Relaxed surfaces of CaN7Hf8YC3 (R3m)

Miller indices refer to the conventional cell with roughly a = 3.3 Å, c = 80.6 Å. A slab's termination, or an adsorbate's site, needn't be the most stable one. Unless it was free, the lattice is the bulk crystal's, which may come from another functional.

A (0001) slab (6 C, 2 Ca, 16 Hf, 14 N and 2 Y atoms), relaxed in RPBE with the first 30 atoms held:
40
Lattice="3.292 0 0 0 5.702 0 0 0 42.5234" pbc="T T F"
N 0 0 11.733
N 1.646 2.851 11.733
Y 1.646 0.95 13.261
Y 0 3.801 13.261
N 0 1.901 14.732
N 1.646 4.752 14.732
Hf 0 0 16.052
Hf 1.646 2.851 16.052
C 1.646 0.95 17.384
C 0 3.801 17.384
Hf 0 1.901 18.68
Hf 1.646 4.752 18.68
N 0 0 20.045
N 1.646 2.851 20.045
Hf 1.646 0.95 21.405
Hf 0 3.801 21.405
C 0 1.901 22.713
C 1.646 4.752 22.713
Hf 0 0 24.02
Hf 1.646 2.851 24.02
N 1.646 0.95 25.38
N 0 3.801 25.38
Hf 0 1.901 26.745
Hf 1.646 4.752 26.745
C 0 0 28.044
C 1.646 2.851 28.044
Hf 1.646 0.95 29.346
Hf 0 3.801 29.346
N 0 1.901 30.745
N 1.646 4.752 30.745
Ca 0 5.568 7.766
N 1.646 0.885 9.237
N 0 3.856 9.378
Hf 0 1.945 10.307
Hf 1.646 4.732 10.453
Hf 1.646 2.875 32.039
Hf 0 5.664 32.189
N 0 3.75 33.112
N 1.646 1.017 33.246
Ca 0 2.043 34.746

A (0001) slab (12 C, 4 Ca, 32 Hf, 28 N and 4 Y atoms), relaxed in RPBE with the first 70 atoms held:
80
Lattice="3.292 5.702 0 -3.292 5.702 0 0 0 42.5234" pbc="T T F"
Ca 0 5.568 6.516
Ca 0 11.27 6.516
N -1.646 6.587 7.987
N 1.646 6.587 7.987
N 0 3.856 8.128
N 0 9.558 8.128
Hf 0 1.945 9.057
Hf 0 7.646 9.057
Hf -1.646 4.732 9.203
Hf 1.646 4.732 9.203
N 0 0 10.483
N -1.646 2.851 10.483
N 1.646 2.851 10.483
N 0 5.702 10.483
Y 0 3.801 12.011
Y -1.646 6.652 12.011
Y 1.646 6.652 12.011
Y 0 9.503 12.011
N 0 1.901 13.482
N -1.646 4.752 13.482
N 1.646 4.752 13.482
N 0 7.603 13.482
Hf 0 0 14.802
Hf -1.646 2.851 14.802
Hf 1.646 2.851 14.802
Hf 0 5.702 14.802
C 0 3.801 16.134
C -1.646 6.652 16.134
C 1.646 6.652 16.134
C 0 9.503 16.134
Hf 0 1.901 17.43
Hf -1.646 4.752 17.43
Hf 1.646 4.752 17.43
Hf 0 7.603 17.43
N 0 0 18.795
N -1.646 2.851 18.795
N 1.646 2.851 18.795
N 0 5.702 18.795
Hf 0 3.801 20.155
Hf -1.646 6.652 20.155
Hf 1.646 6.652 20.155
Hf 0 9.503 20.155
C 0 1.901 21.463
C -1.646 4.752 21.463
C 1.646 4.752 21.463
C 0 7.603 21.463
Hf 0 0 22.77
Hf -1.646 2.851 22.77
Hf 1.646 2.851 22.77
Hf 0 5.702 22.77
N 0 3.801 24.13
N -1.646 6.652 24.13
N 1.646 6.652 24.13
N 0 9.503 24.13
Hf 0 1.901 25.495
Hf -1.646 4.752 25.495
Hf 1.646 4.752 25.495
Hf 0 7.603 25.495
C 0 0 26.794
C -1.646 2.851 26.794
C 1.646 2.851 26.794
C 0 5.702 26.794
Hf 0 3.801 28.096
Hf -1.646 6.652 28.096
Hf 1.646 6.652 28.096
Hf 0 9.503 28.096
N 0 1.901 29.495
N -1.646 4.752 29.495
N 1.646 4.752 29.495
N 0 7.603 29.495
Hf -1.639 2.855 30.856
Hf 1.639 2.855 30.856
Hf 0 5.695 30.857
Hf 0 0.001 31.085
N 0 3.801 31.844
N -1.588 6.686 31.915
N 1.588 6.686 31.915
N 0 9.437 31.915
Ca 0 7.605 33.527
Ca 0 3.8 34.058
